Relaxed crystal structures

Hg(SCN)2 (C2/m), relaxed in optB86b-vdW:
{"group": "C2/m", "cell": {"a": 10.85, "b": 3.978, "c": 6.387, "beta": 94.43}, "sites": [["Hg", "2a", 0, 0, 0], ["C", "4i", 0.2639, 0, 0.2239], ["N", "4i", 0.3614, 0, 0.1543], ["S", "4i", 0.1291, 0, 0.3301]]}

Ba2HgO2Cl2 (C2/m), relaxed in optB86b-vdW:
{"group": "C2/m", "cell": {"a": 11.925, "b": 4.189, "c": 7.984, "beta": 120.95}, "sites": [["Ba", "4i", 0.1887, 0, 0.7432], ["Hg", "2a", 0, 0, 0], ["O", "4i", 0.1863, 0, 0.0696], ["Cl", "4i", 0.4238, 0, 0.6335]]}

LiHgPS4 (I-4), relaxed in optB86b-vdW:
{"group": "I-4", "cell": {"a": 5.857, "c": 9.448}, "sites": [["Li", "2a", 0, 0, 0], ["Hg", "2b", 0, 0, 0.5], ["P", "2c", 0, 0.5, 0.25], ["S", "8g", 0.206, 0.2718, 0.1429]]}

Rb2HgCl2F2 (I4/mmm), relaxed in optB86b-vdW:
{"group": "I4/mmm", "cell": {"a": 4.753, "c": 15.406}, "sites": [["Rb", "4e", 0, 0, 0.3788], ["Hg", "2a", 0, 0, 0], ["Cl", "4e", 0, 0, 0.1643], ["F", "4c", 0, 0.5, 0]]}

LiHgAsO4 (I-4), relaxed in optB86b-vdW:
{"group": "I-4", "cell": {"a": 5.168, "c": 7.771}, "sites": [["Li", "2a", 0, 0, 0], ["Hg", "2b", 0, 0, 0.5], ["As", "2c", 0, 0.5, 0.25], ["O", "8g", 0.1689, 0.2822, 0.128]]}

LiHgAsO4 (Pnma), relaxed in optB86b-vdW:
{"group": "Pnma", "cell": {"a": 11.393, "b": 6.46, "c": 5.003}, "sites": [["Li", "4a", 0, 0, 0], ["Hg", "4c", 0.2819, 0.25, 0.9705], ["As", "4c", 0.0839, 0.25, 0.4097], ["O", "4c", 0.0826, 0.25, 0.7462], ["O", "4c", 0.4499, 0.25, 0.2456], ["O", "8d", 0.1537, 0.0417, 0.2588]]}
